Relaxed structures: I41/amd Mo2N(001) on Fm-3m Ca(100)

4 cells of Mo2N(001) on 5 of Ca(100), with [010] along [01-3]; the film is strained by +3.2% and +3.2% in the plane and −2.8% along its normal. The learned potential PET-MAD placed the film on the substrate, for up to three pairs of terminations. DFT then relaxed up to 6 Å on each side of the interface, with the rest of the substrate held and the rest of the film rigid, and the same atoms of each slab alone.

The interface (25 Ca, 48 Mo and 24 N atoms), relaxed in r2SCAN+rVV10:
97
Lattice="3.928 7.8559 0 -7.8559 3.928 0 0 0 38.4" pbc="T T F"
Ca -3.929 3.919 7.541
Ca -0.001 3.919 7.541
Ca -3.929 7.847 7.541
Ca -0.001 7.847 7.541
Ca -3.929 11.775 7.541
Ca -1.967 1.96 10.225
Ca -5.895 5.888 10.225
Ca -1.967 5.888 10.225
Ca 1.961 5.888 10.225
Ca -1.967 9.816 10.225
Ca 0 0 12.985
Ca -3.928 3.928 12.985
Ca 0 3.928 12.985
Ca -3.928 7.856 12.985
Ca 0 7.856 12.985
Ca -2.014 1.935 15.696
Ca 2.004 5.848 15.667
Ca -5.935 5.933 15.663
Ca -1.965 5.892 15.744
Ca -1.914 9.847 15.702
Ca -0.243 3.604 18.532
Ca -3.694 8.172 18.539
Ca -4.369 4.296 18.612
Ca 0.431 7.506 18.608
Ca -3.929 11.774 18.604
N -0.825 2.944 20.826
N -3.119 8.835 20.828
N -4.84 4.802 20.925
N 0.9 6.98 20.916
Mo -6.788 5.907 21.023
Mo 2.827 5.856 21.022
Mo -2.683 3.815 21.08
Mo -1.268 7.936 21.083
Mo 1.953 8.841 21.123
Mo -1.944 10.779 21.111
Mo 0.055 5.044 21.165
Mo -3.967 6.725 21.18
Mo -3.908 11.762 22.749
Mo -1.938 5.861 22.814
Mo -5.884 7.837 22.801
Mo 0.003 9.807 22.797
N 0.891 1.992 23.024
Mo -0.954 2.951 22.95
N -3.071 3.968 23.031
Mo -4.951 4.892 23.001
Mo 0.969 6.883 22.996
N -0.881 7.803 23.029
Mo -3.006 8.864 22.95
N -4.839 9.792 23.022
Mo -1.945 0.99 24.73
Mo -0.008 4.87 24.733
Mo -3.918 6.897 24.73
Mo -1.989 10.778 24.73
N 1.96 3.922 24.883
N -1.968 5.885 24.893
N 3.923 7.848 24.863
N -0.005 9.812 24.886
Mo 0.962 1.954 25.068
Mo -2.957 3.923 25.06
Mo 2.883 5.917 25.063
Mo -1.059 7.883 25.054
Mo -1.026 2.96 26.61
Mo -4.954 4.924 26.61
Mo 0.938 6.888 26.61
Mo -2.99 8.852 26.61
N 0.049 4.873 26.789
N -3.879 6.837 26.789
N 2.013 8.801 26.789
N -1.915 10.765 26.789
Mo -1.945 5.873 26.938
Mo -5.873 7.837 26.938
Mo 0.018 9.801 26.938
Mo -3.91 11.765 26.938
N -0.923 2.897 28.637
N -4.851 4.861 28.637
N 1.04 6.825 28.637
N -2.887 8.789 28.637
Mo 0.967 1.953 28.698
Mo -2.961 3.917 28.698
Mo 2.931 5.881 28.698
Mo -0.997 7.845 28.698
Mo -0.021 4.909 28.868
Mo -3.949 6.873 28.868
Mo 1.943 8.837 28.868
Mo -1.985 10.801 28.868
Mo -1.9 5.851 30.475
Mo -5.828 7.815 30.475
Mo 0.064 9.779 30.475
Mo -3.864 11.743 30.475
Mo -1.089 2.997 30.582
Mo -5.017 4.961 30.582
Mo 0.875 6.925 30.582
Mo -3.053 8.889 30.582
N 0.892 1.987 30.82
N -3.036 3.951 30.82
N 2.856 5.915 30.82
N -1.072 7.879 30.82

The strained slab of I41/amd Mo2N(001) alone (48 Mo and 24 N atoms), relaxed in r2SCAN+rVV10:
72
Lattice="3.928 7.8559 0 -7.8559 3.928 0 0 0 23.04" pbc="T T F"
N -4.92 4.952 6.494
N 0.975 6.915 6.495
N -0.955 2.959 6.558
N -2.921 8.852 6.557
Mo -3.046 4.047 6.759
Mo -6.772 5.912 6.755
Mo 2.852 6.008 6.76
Mo -0.876 7.875 6.755
Mo -1.852 1.053 6.911
Mo 0.031 4.822 6.9
Mo -3.816 6.945 6.911
Mo -1.933 10.715 6.9
Mo -3.846 1.97 8.48
Mo -7.756 3.914 8.479
Mo -1.864 5.88 8.478
Mo -5.812 7.863 8.48
Mo -4.896 4.881 8.633
Mo 0.995 6.846 8.633
Mo -0.959 2.933 8.678
N -2.816 3.846 8.701
N -6.754 5.811 8.708
N -0.862 7.774 8.708
Mo -2.924 8.826 8.675
N -4.779 9.739 8.703
Mo -5.82 2.943 10.411
Mo 0.071 4.906 10.412
Mo -3.876 6.829 10.408
Mo 2.017 8.794 10.408
N -3.881 1.943 10.566
N -7.806 3.908 10.566
N -1.914 5.872 10.566
N -5.844 7.835 10.566
Mo 0.955 2.018 10.742
Mo -2.957 3.973 10.741
Mo 2.934 5.937 10.742
Mo -1.009 7.91 10.741
Mo -0.984 2.971 12.29
Mo -4.912 4.935 12.29
Mo 0.98 6.899 12.29
Mo -2.948 8.863 12.29
N -1.872 0.956 12.469
N -5.8 2.92 12.469
N 0.092 4.884 12.469
N -3.836 6.848 12.469
Mo -3.867 1.956 12.618
Mo -7.795 3.92 12.618
Mo -1.903 5.884 12.618
Mo -5.831 7.848 12.618
N -0.881 2.908 14.317
N -4.809 4.872 14.317
N 1.083 6.836 14.317
N -2.845 8.8 14.317
Mo -2.918 3.928 14.378
Mo -6.846 5.892 14.378
Mo -0.954 7.856 14.378
Mo -4.882 9.82 14.378
Mo -1.942 0.992 14.548
Mo -5.87 2.956 14.548
Mo 0.022 4.92 14.548
Mo -3.906 6.884 14.548
Mo -3.822 1.934 16.155
Mo -7.75 3.898 16.155
Mo -1.858 5.862 16.155
Mo -5.786 7.826 16.155
Mo -1.047 3.008 16.262
Mo -4.975 4.972 16.262
Mo 0.917 6.936 16.262
Mo -3.011 8.9 16.262
N 0.935 1.998 16.5
N -2.993 3.962 16.5
N 2.899 5.926 16.5
N -1.029 7.89 16.5
